Relaxed structures: P63/mmc V2AlC(0001) on P6/mmm MgB2(10-11)

9 cells of V2AlC(0001) on 5 of MgB2(10-11), with [2-1-10] along [10-1-2]; the film is strained by +2.5% and +1.6% in the plane and −1.3% along its normal. The learned potential PET-MAD placed the film on the substrate, for up to three pairs of terminations. DFT then relaxed up to 6 Å on each side of the interface, with the rest of the substrate held and the rest of the film rigid, and the same atoms of each slab alone.

The interface (18 Al, 60 B, 18 C, 30 Mg and 36 V atoms), relaxed in r2SCAN+rVV10:
162
Lattice="0 8.7744 0 -7.6688 -4.3872 0 0 0 38.4" pbc="T T F"
B -7.667 -1.579 7.383
B -4.6 -1.58 7.383
B -6.134 2.808 7.383
B -3.066 2.808 7.383
B -1.532 7.195 7.383
Mg -4.605 0.82 7.512
Mg -1.538 0.82 7.512
Mg -6.139 5.207 7.512
Mg -3.072 5.207 7.512
Mg -0.004 5.207 7.512
B -6.135 -1.13 7.723
B -3.067 -1.13 7.723
B -4.601 3.257 7.723
B -1.533 3.257 7.723
B 0 7.644 7.723
B -6.135 -0.052 9.296
B -3.067 -0.052 9.296
B -4.601 4.335 9.296
B -1.533 4.335 9.296
B 0 8.723 9.296
Mg -4.603 -2.028 9.736
Mg -6.137 2.359 9.736
Mg -3.069 2.359 9.736
Mg -0.002 2.359 9.736
Mg -1.536 6.747 9.736
B -4.601 0.418 9.978
B -1.534 0.418 9.978
B -6.135 4.805 9.978
B -3.068 4.805 9.978
B 0 4.805 9.978
B -6.135 -2.906 11.407
B -4.601 1.482 11.407
B -1.533 1.482 11.407
B -3.067 5.869 11.407
B 0 5.869 11.407
Mg -6.137 -0.434 11.774
Mg -3.07 -0.434 11.774
Mg -4.603 3.953 11.774
Mg -1.536 3.953 11.774
Mg -0.002 8.34 11.774
B -4.601 -2.364 12.101
B -6.135 2.023 12.101
B -3.067 2.023 12.101
B 0 2.023 12.101
B -1.534 6.41 12.101
B -4.601 -1.292 13.511
B -6.135 3.095 13.511
B -3.067 3.095 13.511
B 0 3.095 13.511
B -1.534 7.483 13.511
Mg -4.606 1.187 13.815
Mg -6.138 -3.222 13.86
Mg -1.528 1.167 13.854
Mg -3.073 5.538 13.863
Mg 0 5.561 13.861
B -6.134 -0.77 14.213
B -3.079 -0.777 14.205
B -7.657 3.617 14.226
B -4.615 3.619 14.224
B -1.53 3.627 14.226
B -7.663 -4.086 15.639
B -3.058 0.313 15.641
B -4.624 4.68 15.642
B -6.151 0.355 15.699
B -1.543 4.693 15.654
Mg -3.08 2.714 15.938
Mg -4.606 -1.669 15.963
Mg -6.148 2.77 15.999
Mg -0.008 2.758 15.965
Mg -1.538 7.097 15.951
B -4.593 0.73 16.179
B -1.512 0.802 16.322
B -3.112 5.185 16.329
B -6.144 5.252 16.331
B -0.036 5.205 16.385
B -1.498 1.858 17.775
B -3.143 6.217 17.783
B -6.143 -2.394 17.895
Mg -2.94 -0.141 17.923
Mg -1.694 4.221 17.928
Mg -7.661 -4.337 17.988
Mg -6.088 0.122 18.003
Mg -4.626 4.378 18
B -0.066 6.234 18.184
B -4.601 -1.929 18.483
B -0.015 2.458 18.474
B -4.592 1.912 18.633
B -2.914 2.159 18.631
B -6.215 2.654 18.553
B -1.716 6.483 18.635
V -6.134 -1.415 20.184
V -1.102 1.697 20.199
V -3.434 6.08 20.159
V -3.676 0.334 20.329
V -6.099 1.634 20.35
V -6.104 4.523 20.322
V -0.882 4.623 20.341
V -0.939 7.481 20.295
V -3.581 3.135 20.394
C -5.235 -2.756 21.34
C -2.703 -1.233 21.328
C -5.292 0.133 21.4
C -0.152 0.23 21.356
C -0.156 3.089 21.383
C -2.66 4.604 21.37
C -2.729 1.677 21.46
C -5.276 3.116 21.464
C -0.144 6.05 21.454
V -4.397 -1.302 22.448
V -6.974 -2.731 22.461
V -6.962 0.147 22.494
V -1.847 0.196 22.465
V -4.429 1.645 22.541
V -6.979 3.129 22.51
V -1.846 3.121 22.493
V -4.386 4.626 22.483
V -1.863 6.065 22.491
Al -6.107 -1.267 24.625
Al -3.551 0.196 24.625
Al -6.107 1.658 24.625
Al -0.995 1.658 24.625
Al -3.551 3.12 24.625
Al -6.107 4.583 24.625
Al -0.995 4.583 24.625
Al -3.551 6.045 24.625
Al -0.995 7.508 24.625
V -6.964 -2.727 26.758
V -4.408 -1.265 26.758
V -6.964 0.198 26.758
V -1.852 0.198 26.758
V -4.408 1.66 26.758
V -6.964 3.123 26.758
V -1.852 3.123 26.758
V -4.408 4.585 26.758
V -1.852 6.047 26.758
C -5.26 -2.726 27.863
C -2.704 -1.264 27.863
C -5.26 0.199 27.863
C -0.148 0.199 27.863
C -2.704 1.661 27.863
C -5.26 3.124 27.863
C -0.148 3.124 27.863
C -2.704 4.586 27.863
C -0.148 6.048 27.863
V -6.113 -1.265 28.962
V -3.557 0.198 28.962
V -6.113 1.66 28.962
V -1.001 1.66 28.962
V -3.557 3.122 28.962
V -6.113 4.585 28.962
V -1.001 4.585 28.962
V -3.557 6.047 28.962
V -1.001 7.51 28.962
Al -6.962 -2.724 31.147
Al -4.406 -1.262 31.147
Al -6.962 0.201 31.147
Al -1.85 0.201 31.147
Al -4.406 1.663 31.147
Al -6.962 3.125 31.147
Al -1.85 3.125 31.147
Al -4.406 4.588 31.147
Al -1.85 6.05 31.147

The strained slab of P63/mmc V2AlC(0001) alone (18 Al, 18 C and 36 V atoms), relaxed in r2SCAN+rVV10:
72
Lattice="0 8.7744 0 -7.6688 -4.3872 0 0 0 24" pbc="T T F"
V -6.141 -1.257 6.591
V -3.585 0.205 6.591
V -6.141 1.668 6.591
V -1.028 1.668 6.591
V -3.585 3.13 6.591
V -6.141 4.592 6.591
V -1.028 4.592 6.591
V -3.585 6.055 6.591
V -1.028 7.517 6.591
C -5.288 -2.723 7.595
C -2.732 -1.261 7.595
C -5.288 0.202 7.595
C -0.176 0.202 7.595
C -2.732 1.664 7.595
C -5.288 3.126 7.595
C -0.176 3.126 7.595
C -2.732 4.589 7.595
C -0.176 6.051 7.595
V -6.991 -2.722 8.726
V -4.435 -1.26 8.726
V -6.991 0.203 8.726
V -1.878 0.203 8.726
V -4.435 1.665 8.726
V -6.991 3.127 8.726
V -1.878 3.127 8.726
V -4.435 4.59 8.726
V -1.878 6.052 8.726
Al -6.131 -1.258 10.875
Al -3.575 0.204 10.875
Al -6.131 1.667 10.875
Al -1.019 1.667 10.875
Al -3.575 3.129 10.875
Al -6.131 4.591 10.875
Al -1.019 4.591 10.875
Al -3.575 6.054 10.875
Al -1.019 7.516 10.875
V -6.988 -2.718 13.008
V -4.432 -1.256 13.008
V -6.988 0.206 13.008
V -1.876 0.206 13.008
V -4.432 1.669 13.008
V -6.988 3.131 13.008
V -1.876 3.131 13.008
V -4.432 4.594 13.008
V -1.876 6.056 13.008
C -5.284 -2.717 14.113
C -2.728 -1.255 14.113
C -5.284 0.207 14.113
C -0.172 0.207 14.113
C -2.728 1.67 14.113
C -5.284 3.132 14.113
C -0.172 3.132 14.113
C -2.728 4.595 14.113
C -0.172 6.057 14.113
V -6.137 -1.256 15.212
V -3.581 0.206 15.212
V -6.137 1.669 15.212
V -1.025 1.669 15.212
V -3.581 3.131 15.212
V -6.137 4.593 15.212
V -1.025 4.593 15.212
V -3.581 6.056 15.212
V -1.025 7.518 15.212
Al -6.987 -2.715 17.397
Al -4.43 -1.253 17.397
Al -6.987 0.209 17.397
Al -1.874 0.209 17.397
Al -4.43 1.672 17.397
Al -6.987 3.134 17.397
Al -1.874 3.134 17.397
Al -4.43 4.597 17.397
Al -1.874 6.059 17.397
